Relaxed structures: Pm-3m YPt3(100) on Pm-3m Cu3Au(110)

6 cells of YPt3(100) on 5 of Cu3Au(110), with [012] along [1-1-2]; the film is strained by +1.9% and −3.9% in the plane and +1.2% along its normal. The learned potential PET-MAD placed the film on the substrate, for up to three pairs of terminations. DFT then relaxed up to 6 Å on each side of the interface, with the rest of the substrate held and the rest of the film rigid, and the same atoms of each slab alone.

The interface (25 Au, 75 Cu, 54 Pt and 18 Y atoms), relaxed in r2SCAN+rVV10:
172
Lattice="-7.4519 5.2693 0 -3.726 -10.5386 0 0 0 38.4" pbc="T T F"
Au -3.725 -7.905 7.167
Cu -7.454 -5.27 7.243
Cu -3.728 -5.27 7.243
Au -7.451 -2.635 7.167
Au -3.725 -2.635 7.167
Cu -7.454 0 7.243
Cu -3.728 0 7.243
Cu -0.002 0 7.243
Au -7.451 2.634 7.167
Au -3.725 2.634 7.167
Cu -5.589 -9.219 8.429
Cu -5.588 -6.588 8.427
Cu -9.315 -3.95 8.429
Cu -5.589 -3.95 8.429
Cu -1.863 -3.95 8.429
Cu -9.314 -1.319 8.427
Cu -5.588 -1.319 8.427
Cu -1.863 -1.319 8.427
Cu -5.589 1.32 8.429
Cu -5.588 3.95 8.427
Cu -3.736 -7.904 9.778
Au -7.45 -5.27 9.801
Au -3.724 -5.27 9.801
Cu -7.462 -2.635 9.778
Cu -3.736 -2.635 9.778
Au -7.45 -0.001 9.801
Au -3.724 -0.001 9.801
Cu -7.462 2.634 9.778
Cu -3.736 2.634 9.778
Au -7.45 5.268 9.801
Cu -5.589 -9.215 11.079
Cu -5.589 -6.591 11.082
Cu -9.315 -3.945 11.079
Cu -5.589 -3.945 11.079
Cu -1.863 -3.945 11.079
Cu -9.315 -1.321 11.082
Cu -5.589 -1.321 11.082
Cu -1.863 -1.321 11.082
Cu -5.589 1.324 11.079
Cu -5.589 3.948 11.082
Au -3.726 -7.904 12.395
Cu -7.452 -5.269 12.395
Cu -3.726 -5.269 12.395
Au -7.452 -2.635 12.395
Au -3.726 -2.635 12.395
Cu -7.452 0 12.395
Cu -3.726 0 12.395
Cu 0 0 12.395
Au -7.452 2.635 12.395
Au -3.726 2.635 12.395
Cu -5.589 -6.587 13.712
Cu -9.315 -3.952 13.712
Cu -5.589 -3.952 13.712
Cu -1.863 -3.952 13.712
Cu -9.315 -1.317 13.712
Cu -5.589 -1.317 13.712
Cu -1.863 -1.317 13.712
Cu -5.589 1.317 13.712
Cu -1.863 1.317 13.712
Cu -5.589 3.952 13.712
Au -3.73 -10.534 15.018
Au -7.452 -5.265 15.016
Au -3.731 -5.281 15.05
Cu -7.464 -2.631 15.043
Cu -3.739 -2.636 15.007
Au -7.463 -0.022 15.03
Au -3.708 -0.01 15.004
Cu -7.439 2.638 15.006
Cu -3.733 2.639 14.995
Cu -3.716 -7.887 15.079
Cu -1.855 -3.916 16.218
Cu -5.57 -9.193 16.282
Cu -5.59 -6.606 16.34
Cu -9.317 -6.55 16.322
Cu -5.61 -3.973 16.338
Cu -9.333 -3.877 16.275
Cu -5.582 -1.317 16.323
Cu -5.576 1.3 16.264
Cu -1.866 -1.328 16.365
Cu -9.347 -1.275 16.463
Au -7.451 -7.898 17.584
Au -3.768 -2.699 17.617
Cu -3.737 -0.095 17.616
Cu -0.054 -0.032 17.646
Au -7.412 2.579 17.613
Cu -7.401 -5.255 17.659
Au -7.392 -2.618 17.688
Cu -7.352 -0.031 17.748
Cu -3.914 -5.347 17.755
Au -3.806 -7.903 17.863
Cu -1.965 -4.143 18.592
Cu -9.285 -4.088 18.671
Cu -1.997 1.066 18.737
Cu -9.339 -6.431 18.841
Cu -5.453 1.224 18.762
Cu -1.774 -1.59 19.048
Cu -5.452 -1.36 19.002
Cu -9.176 -1.257 19.009
Cu -5.833 -6.508 19.083
Cu -5.635 -4.042 19.1
Pt -3.501 -0.259 20.334
Pt -0.237 0.022 20.305
Pt -3.751 -5.771 20.402
Pt -6.965 2.703 20.405
Pt -4.13 2.763 20.422
Pt -7.661 -5.053 20.457
Pt -3.72 -3.019 20.475
Pt -7.223 -2.354 20.558
Pt -9.932 -2.972 20.714
Pt -5.279 -8.221 20.843
Pt -6.096 0.193 20.898
Pt -8.743 0.79 20.861
Y -5.697 -4.111 22.415
Y -1.911 -2.106 22.437
Y -9.529 -5.971 22.465
Pt -6.692 -6.706 22.738
Pt -4.782 -1.469 22.689
Y -3.896 1.19 22.754
Pt -2.963 -4.801 22.873
Pt -8.493 -3.376 22.857
Y -7.711 -0.743 22.922
Pt -1.054 0.463 22.856
Pt -6.75 1.939 22.934
Y -3.799 -7.441 22.968
Pt -4.883 -5.728 24.822
Pt -7.592 -5.021 24.801
Pt -10.332 -4.138 24.824
Pt -3.888 -3.134 24.794
Pt -6.598 -2.431 24.813
Pt -2.907 -0.577 24.794
Pt -8.611 1.246 24.849
Pt -4.872 2.955 24.804
Pt -7.619 3.839 24.78
Pt -5.784 -8.429 24.86
Pt -5.716 0.251 24.854
Pt -9.466 -1.446 24.957
Y -3.884 -7.592 26.916
Pt -6.679 -6.712 26.89
Y -9.473 -5.835 26.916
Pt -2.953 -4.956 26.89
Y -5.747 -4.079 26.916
Pt -8.542 -3.2 26.89
Y -2.021 -2.322 26.916
Pt -4.816 -1.443 26.89
Y -7.61 -0.566 26.916
Pt -1.09 0.313 26.89
Y -3.884 1.19 26.916
Pt -6.679 2.07 26.89
Pt -5.748 -8.467 28.987
Pt -4.817 -5.833 29.007
Pt -7.611 -4.955 28.987
Pt -10.405 -4.076 29.007
Pt -3.885 -3.198 28.987
Pt -6.68 -2.32 29.007
Pt -9.474 -1.442 28.987
Pt -2.954 -0.563 29.007
Pt -5.748 0.315 28.987
Pt -8.543 1.193 29.007
Pt -4.817 2.949 29.007
Pt -7.611 3.828 28.987
Pt -6.684 -6.711 30.91
Pt -2.958 -4.955 30.91
Pt -8.547 -3.198 30.91
Pt -4.821 -1.442 30.91
Pt -1.095 0.315 30.91
Pt -6.684 2.071 30.91
Y -3.887 -7.59 31.241
Y -9.476 -5.834 31.241
Y -5.75 -4.077 31.241
Y -2.024 -2.321 31.241
Y -7.613 -0.564 31.241
Y -3.887 1.192 31.241

The strained slab of Pm-3m YPt3(100) alone (54 Pt and 18 Y atoms), relaxed in r2SCAN+rVV10:
72
Lattice="-7.4519 5.2693 0 -3.726 -10.5386 0 0 0 24" pbc="T T F"
Pt -3.674 -0.804 6.636
Pt -7.211 3.174 6.624
Pt -5.515 -7.757 6.709
Pt -3.292 -6.058 6.705
Pt -6.107 -2.095 6.729
Pt -1.161 0.159 6.726
Pt -5.967 0.729 6.702
Pt -4.483 3.07 6.741
Pt -10.148 -3.451 6.755
Pt -8.706 0.963 6.801
Pt -7.714 -4.741 6.898
Pt -3.788 -3.473 6.852
Y -9.592 -5.835 8.68
Y -1.951 -2.244 8.666
Y -7.619 -0.677 8.723
Y -3.795 1.167 8.681
Y -5.716 -4.136 8.766
Pt -6.728 -6.693 8.901
Pt -8.551 -3.237 8.949
Y -3.916 -7.6 8.961
Pt -2.906 -4.928 9.023
Pt -4.789 -1.478 8.991
Pt -6.659 1.994 8.981
Pt -1.089 0.326 9.239
Pt -6.656 -2.351 10.93
Pt -8.528 1.177 10.946
Pt -4.823 2.934 10.913
Pt -5.833 -8.442 11.013
Pt -4.843 -5.818 10.97
Pt -7.614 -4.985 10.952
Pt -10.345 -4.115 11.011
Pt -3.847 -3.213 10.984
Pt -9.438 -1.457 10.962
Pt -2.999 -0.585 10.968
Pt -5.75 0.294 10.951
Pt -7.559 3.767 10.991
Y -3.884 -7.61 13.043
Pt -6.679 -6.73 13.017
Y -9.473 -5.853 13.043
Pt -2.953 -4.974 13.017
Y -5.747 -4.097 13.043
Pt -8.542 -3.218 13.017
Y -2.021 -2.341 13.043
Pt -4.816 -1.461 13.017
Y -7.61 -0.584 13.043
Pt -1.09 0.295 13.017
Y -3.884 1.172 13.043
Pt -6.679 2.052 13.017
Pt -5.748 -8.485 15.114
Pt -4.816 -5.851 15.134
Pt -7.611 -4.973 15.114
Pt -10.405 -4.094 15.134
Pt -3.885 -3.216 15.114
Pt -6.679 -2.338 15.134
Pt -9.474 -1.46 15.114
Pt -2.953 -0.581 15.134
Pt -5.748 0.297 15.114
Pt -8.542 1.175 15.134
Pt -4.816 2.932 15.134
Pt -7.611 3.81 15.114
Pt -6.683 -6.729 17.037
Pt -2.957 -4.973 17.037
Pt -8.546 -3.216 17.037
Pt -4.82 -1.46 17.037
Pt -1.094 0.297 17.037
Pt -6.683 2.053 17.037
Y -3.887 -7.608 17.368
Y -9.476 -5.852 17.368
Y -5.75 -4.095 17.368
Y -2.024 -2.339 17.368
Y -7.613 -0.582 17.368
Y -3.887 1.174 17.368

The interface (25 Au, 75 Cu, 54 Pt and 18 Y atoms), relaxed in r2SCAN+rVV10:
172
Lattice="-7.4519 5.2693 0 -3.726 -10.5386 0 0 0 38.4" pbc="T T F"
Cu -5.59 -9.12 7.161
Cu -5.589 -6.691 7.162
Cu -9.315 -3.851 7.161
Cu -5.59 -3.851 7.161
Cu -1.863 -3.851 7.161
Cu -9.315 -1.421 7.162
Cu -5.589 -1.421 7.162
Cu -1.863 -1.421 7.162
Cu -5.589 1.419 7.161
Cu -5.589 3.848 7.162
Cu -3.727 -7.904 8.248
Au -7.452 -5.27 8.193
Au -3.726 -5.27 8.193
Cu -7.453 -2.635 8.248
Cu -3.727 -2.635 8.248
Au -7.452 -0.001 8.193
Au -3.726 -0.001 8.193
Au 0 -0.001 8.193
Cu -7.453 2.635 8.248
Cu -3.727 2.635 8.248
Cu -9.315 -6.566 9.627
Cu -5.589 -6.566 9.627
Cu -9.315 -3.972 9.626
Cu -5.589 -3.972 9.626
Cu -1.863 -3.972 9.626
Cu -9.315 -1.296 9.627
Cu -5.589 -1.296 9.627
Cu -1.863 -1.296 9.627
Cu -5.589 1.297 9.626
Cu -1.863 1.297 9.626
Au -3.725 -7.904 10.905
Cu -7.453 -5.269 10.883
Cu -3.727 -5.269 10.883
Au -7.451 -2.635 10.905
Au -3.725 -2.635 10.905
Cu -7.453 0 10.883
Cu -3.727 0 10.883
Cu -0.001 0 10.883
Au -7.451 2.634 10.905
Au -3.725 2.634 10.905
Cu -5.589 -6.587 12.204
Cu -9.315 -3.952 12.204
Cu -5.589 -3.952 12.204
Cu -1.863 -3.952 12.204
Cu -9.315 -1.317 12.204
Cu -5.589 -1.317 12.204
Cu -1.863 -1.317 12.204
Cu -5.589 1.317 12.204
Cu -1.863 1.317 12.204
Cu -5.589 3.952 12.204
Cu -3.726 -7.904 13.521
Au -7.452 -5.269 13.521
Au -3.726 -5.269 13.521
Cu -7.452 -2.635 13.521
Cu -3.726 -2.635 13.521
Au -7.452 0 13.521
Au -3.726 0 13.521
Au 0 0 13.521
Cu -7.452 2.635 13.521
Cu -3.726 2.635 13.521
Cu -5.595 -9.204 14.809
Cu -9.319 -6.576 14.842
Cu -5.592 -6.599 14.827
Cu -9.32 -3.97 14.849
Cu -5.592 -3.973 14.827
Cu -1.843 -3.953 14.814
Cu -9.309 -1.321 14.823
Cu -5.593 -1.32 14.831
Cu -1.859 -1.301 14.823
Cu -5.6 1.324 14.835
Cu -3.679 -5.278 16.125
Au -7.454 -2.657 16.109
Au -3.713 -2.651 16.1
Cu -7.444 -0.017 16.148
Cu -3.756 0.015 16.108
Au -7.454 2.656 16.136
Au -3.699 -7.922 16.159
Cu -11.155 -5.284 16.183
Cu -7.497 -5.267 16.185
Au -3.769 2.66 16.158
Cu -5.555 -9.231 17.341
Cu -5.512 -6.502 17.376
Cu -1.846 -4.033 17.42
Cu -1.915 -1.285 17.419
Cu -5.534 -3.935 17.462
Cu -9.347 -1.386 17.47
Cu -5.529 -1.361 17.477
Cu -5.678 1.375 17.506
Cu -9.41 -4.034 17.598
Cu -5.626 3.929 17.692
Cu -7.587 -2.71 18.611
Cu -7.053 -7.832 18.689
Cu -3.594 -2.627 18.68
Au -7.422 -0.198 18.747
Au -3.756 0.209 18.665
Cu -7.68 2.546 18.701
Au -3.677 -5.307 18.752
Au -7.321 -5.241 18.786
Cu -3.917 -7.952 18.915
Au -0.191 -0.003 18.855
Pt -5.209 -1.261 20.323
Pt -5.939 1.337 20.347
Pt -1.683 -4.163 20.371
Pt -9.421 -1.727 20.357
Pt -2.333 -1.258 20.446
Pt -9.332 -4.481 20.512
Pt -5.78 -9.063 20.593
Pt -5.4 -6.371 20.552
Pt -8.174 -7.02 20.71
Pt -4.285 -3.726 20.867
Pt -6.966 -3.137 20.905
Pt -7.237 3.586 20.92
Y -3.834 -8.103 22.428
Y -7.625 -0.793 22.394
Y -4.036 0.579 22.449
Pt -3.01 -5.449 22.662
Pt -6.667 -7.382 22.835
Y -2.135 -2.785 22.794
Pt -1.174 -0.147 22.784
Y -5.895 -4.738 22.895
Pt -8.577 -3.532 22.944
Pt -5.004 -2.036 22.888
Pt -6.733 1.761 22.893
Y -9.427 -6.16 22.994
Pt -5.798 -8.998 24.817
Pt -4.8 -6.41 24.811
Pt -10.534 -4.445 24.847
Pt -9.547 -1.84 24.804
Pt -3.107 -1.016 24.808
Pt -5.841 -0.144 24.771
Pt -8.577 0.707 24.804
Pt -4.795 2.411 24.832
Pt -3.942 -3.72 24.862
Pt -6.793 -2.735 24.865
Pt -7.72 3.399 24.88
Pt -7.639 -5.437 24.967
Y -3.952 -8.06 26.926
Pt -6.747 -7.18 26.9
Y -9.541 -6.303 26.926
Pt -3.021 -5.424 26.9
Y -5.815 -4.547 26.926
Pt -8.61 -3.667 26.9
Y -2.089 -2.79 26.926
Pt -4.884 -1.911 26.9
Y -7.678 -1.034 26.926
Pt -1.158 -0.154 26.9
Y -3.952 0.723 26.926
Pt -6.747 1.602 26.9
Pt -5.816 -8.935 28.997
Pt -4.884 -6.3 29.017
Pt -7.679 -5.422 28.997
Pt -10.473 -4.544 29.017
Pt -3.953 -3.666 28.997
Pt -6.747 -2.788 29.017
Pt -9.542 -1.909 28.997
Pt -3.021 -1.031 29.017
Pt -5.816 -0.153 28.997
Pt -8.61 0.725 29.017
Pt -4.884 2.482 29.017
Pt -7.679 3.36 28.997
Pt -6.751 -7.179 30.92
Pt -3.025 -5.422 30.92
Pt -8.614 -3.666 30.92
Pt -4.888 -1.909 30.92
Pt -1.162 -0.153 30.92
Pt -6.751 1.603 30.92
Y -3.955 -8.058 31.252
Y -9.544 -6.301 31.252
Y -5.818 -4.545 31.252
Y -2.092 -2.789 31.252
Y -7.681 -1.032 31.252
Y -3.955 0.724 31.252

The interface (25 Au, 75 Cu, 54 Pt and 18 Y atoms), relaxed in r2SCAN+rVV10:
172
Lattice="-7.4519 5.2693 0 -3.726 -10.5386 0 0 0 38.4" pbc="T T F"
Cu -5.59 -9.12 7.16
Cu -5.589 -6.691 7.161
Cu -9.315 -3.851 7.16
Cu -5.59 -3.851 7.16
Cu -1.863 -3.851 7.16
Cu -9.315 -1.421 7.161
Cu -5.589 -1.421 7.161
Cu -1.863 -1.421 7.161
Cu -5.589 1.419 7.16
Cu -5.589 3.848 7.161
Cu -3.727 -7.904 8.248
Au -7.452 -5.27 8.193
Au -3.726 -5.27 8.193
Cu -7.453 -2.635 8.248
Cu -3.727 -2.635 8.248
Au -7.452 -0.001 8.193
Au -3.726 -0.001 8.193
Au 0 -0.001 8.193
Cu -7.453 2.635 8.248
Cu -3.727 2.635 8.248
Cu -9.315 -6.566 9.626
Cu -5.589 -6.566 9.626
Cu -9.315 -3.972 9.625
Cu -5.589 -3.972 9.625
Cu -1.863 -3.972 9.625
Cu -9.315 -1.296 9.626
Cu -5.589 -1.296 9.626
Cu -1.863 -1.296 9.626
Cu -5.589 1.297 9.625
Cu -1.863 1.297 9.625
Au -3.725 -7.904 10.904
Cu -7.453 -5.269 10.883
Cu -3.727 -5.269 10.883
Au -7.451 -2.635 10.904
Au -3.725 -2.635 10.904
Cu -7.453 0 10.883
Cu -3.727 0 10.883
Cu -0.001 0 10.883
Au -7.451 2.634 10.904
Au -3.725 2.634 10.904
Cu -5.589 -6.587 12.203
Cu -9.315 -3.952 12.203
Cu -5.589 -3.952 12.203
Cu -1.863 -3.952 12.203
Cu -9.315 -1.317 12.203
Cu -5.589 -1.317 12.203
Cu -1.863 -1.317 12.203
Cu -5.589 1.317 12.203
Cu -1.863 1.317 12.203
Cu -5.589 3.952 12.203
Cu -3.726 -7.904 13.521
Au -7.452 -5.269 13.521
Au -3.726 -5.269 13.521
Cu -7.452 -2.635 13.521
Cu -3.726 -2.635 13.521
Au -7.452 0 13.521
Au -3.726 0 13.521
Au 0 0 13.521
Cu -7.452 2.635 13.521
Cu -3.726 2.635 13.521
Cu -5.565 -9.202 14.834
Cu -5.567 -6.585 14.849
Cu -9.34 -3.921 14.796
Cu -5.576 -3.937 14.809
Cu -9.332 -1.336 14.806
Cu -5.564 -1.342 14.802
Cu -1.881 -1.341 14.826
Cu -5.575 1.325 14.802
Cu -5.6 3.947 14.804
Cu -1.882 -3.96 14.855
Cu -3.723 -10.52 16.121
Au -7.455 -7.887 16.113
Cu -7.512 -5.305 16.104
Cu -3.732 -5.267 16.121
Au -7.449 -2.632 16.125
Cu -7.375 0.034 16.098
Cu -3.723 -0.019 16.127
Au -7.441 2.613 16.118
Au -3.715 -7.882 16.283
Au -3.743 -2.65 16.26
Cu -5.75 -4.174 17.336
Cu -9.257 -4.05 17.331
Cu -9.153 -1.075 17.316
Cu -1.743 -1.293 17.398
Cu -5.645 -1.227 17.367
Cu -5.449 1.338 17.436
Cu -1.982 1.302 17.422
Cu -5.702 3.923 17.43
Cu -5.639 -6.627 17.514
Cu -1.841 -3.884 17.521
Au -3.724 -5.292 18.694
Au -3.808 -10.221 18.753
Au -7.688 -5.397 18.813
Cu -4.611 -2.792 18.85
Cu -7.421 -2.626 18.821
Au -3.618 -0.329 18.765
Au -7.247 0.177 18.779
Cu -3.679 2.562 18.753
Cu -7.506 2.752 18.762
Cu -10.185 -2.492 18.872
Y -4.696 -7.91 20.836
Y -2.668 -2.647 20.841
Pt -9.2 -3.576 20.931
Pt -5.587 -1.704 20.922
Y -6.309 -4.357 21.008
Y -8.473 -0.925 21.026
Pt -1.823 -0.008 20.957
Y -4.717 0.958 20.995
Y -6.373 4.313 20.986
Pt -7.364 -7.002 21.086
Pt -7.446 1.731 21.084
Pt -3.67 -5.282 21.273
Pt -3.683 -9.673 22.953
Pt -7.393 -2.644 23.023
Pt -0.896 -1.75 23.033
Pt -3.671 -0.877 22.957
Pt -2.732 1.741 23.029
Pt -2.756 -7.098 23.09
Pt -5.541 -6.171 23.103
Pt -8.325 -5.254 23.066
Pt -1.809 -4.379 23.105
Pt -4.589 -3.46 23.091
Pt -6.476 -0.026 23.064
Pt -5.543 2.633 23.108
Y -4.606 -7.934 25.124
Pt -7.406 -7.033 25.134
Pt -3.673 -5.277 25.133
Y -6.472 -4.388 25.126
Pt -9.261 -3.523 25.131
Y -2.744 -2.617 25.126
Pt -5.537 -1.76 25.13
Y -8.327 -0.895 25.125
Pt -1.813 -0.005 25.108
Y -4.588 0.855 25.109
Pt -7.398 1.752 25.135
Y -6.489 4.404 25.11
Pt -3.675 -9.666 27.179
Pt -2.742 -7.032 27.18
Pt -5.538 -6.153 27.179
Pt -8.331 -5.276 27.18
Pt -1.812 -4.396 27.179
Pt -4.605 -3.519 27.18
Pt -7.401 -2.64 27.179
Pt -0.879 -1.763 27.18
Pt -3.675 -0.884 27.179
Pt -6.468 -0.006 27.18
Pt -2.742 1.75 27.18
Pt -5.538 2.629 27.179
Pt -7.399 -7.03 29.229
Pt -3.674 -5.274 29.229
Pt -9.262 -3.517 29.229
Pt -5.537 -1.761 29.229
Pt -1.811 -0.004 29.229
Pt -7.399 1.752 29.229
Y -4.603 -7.91 29.256
Y -6.466 -4.397 29.256
Y -2.74 -2.64 29.256
Y -8.329 -0.884 29.256
Y -4.603 0.873 29.256
Y -6.466 4.386 29.256
Pt -3.671 -9.665 31.243
Pt -2.74 -7.031 31.227
Pt -5.534 -6.152 31.243
Pt -8.329 -5.274 31.227
Pt -1.808 -4.395 31.243
Pt -4.603 -3.518 31.227
Pt -7.397 -2.639 31.243
Pt -0.877 -1.762 31.227
Pt -3.671 -0.883 31.243
Pt -6.466 -0.005 31.227
Pt -2.74 1.751 31.227
Pt -5.534 2.63 31.243

The strained slab of Pm-3m YPt3(100) alone (54 Pt and 18 Y atoms), relaxed in r2SCAN+rVV10:
72
Lattice="-7.4519 5.2693 0 -3.726 -10.5386 0 0 0 24" pbc="T T F"
Y -4.601 -7.912 6.832
Y -6.464 -4.399 6.832
Y -2.738 -2.643 6.832
Y -8.327 -0.886 6.832
Y -4.601 0.87 6.832
Y -6.464 4.383 6.832
Pt -7.396 -7.034 7.121
Pt -3.67 -5.277 7.121
Pt -9.259 -3.521 7.121
Pt -5.533 -1.764 7.121
Pt -1.807 -0.008 7.121
Pt -7.396 1.748 7.121
Pt -3.67 -9.668 9.019
Pt -2.738 -7.034 9.048
Pt -5.533 -6.156 9.019
Pt -8.327 -5.277 9.048
Pt -1.807 -4.399 9.019
Pt -4.601 -3.521 9.048
Pt -7.396 -2.643 9.019
Pt -0.875 -1.764 9.048
Pt -3.67 -0.886 9.019
Pt -6.464 -0.008 9.048
Pt -2.738 1.748 9.048
Pt -5.533 2.627 9.019
Y -4.601 -7.912 11.096
Pt -7.396 -7.034 11.107
Pt -3.67 -5.278 11.107
Y -6.464 -4.399 11.096
Pt -9.259 -3.521 11.107
Y -2.738 -2.643 11.096
Pt -5.533 -1.765 11.107
Y -8.327 -0.886 11.096
Pt -1.807 -0.008 11.107
Y -4.601 0.87 11.096
Pt -7.396 1.748 11.107
Y -6.464 4.383 11.096
Pt -3.67 -9.668 13.16
Pt -2.737 -7.035 13.161
Pt -5.533 -6.155 13.16
Pt -8.326 -5.278 13.161
Pt -1.807 -4.399 13.16
Pt -4.6 -3.522 13.161
Pt -7.396 -2.642 13.16
Pt -0.875 -1.765 13.161
Pt -3.67 -0.886 13.16
Pt -6.463 -0.009 13.161
Pt -2.737 1.748 13.161
Pt -5.533 2.627 13.16
Y -4.598 -7.912 15.237
Pt -7.395 -7.033 15.21
Pt -3.669 -5.276 15.21
Y -6.461 -4.399 15.237
Pt -9.258 -3.52 15.21
Y -2.735 -2.643 15.237
Pt -5.532 -1.763 15.21
Y -8.324 -0.886 15.237
Pt -1.806 -0.007 15.21
Y -4.598 0.87 15.237
Pt -7.395 1.75 15.21
Y -6.461 4.383 15.237
Pt -3.667 -9.667 17.223
Pt -2.735 -7.033 17.207
Pt -5.53 -6.154 17.223
Pt -8.324 -5.277 17.207
Pt -1.804 -4.398 17.223
Pt -4.598 -3.52 17.207
Pt -7.393 -2.641 17.223
Pt -0.872 -1.764 17.207
Pt -3.667 -0.885 17.223
Pt -6.461 -0.008 17.207
Pt -2.735 1.749 17.207
Pt -5.53 2.628 17.223
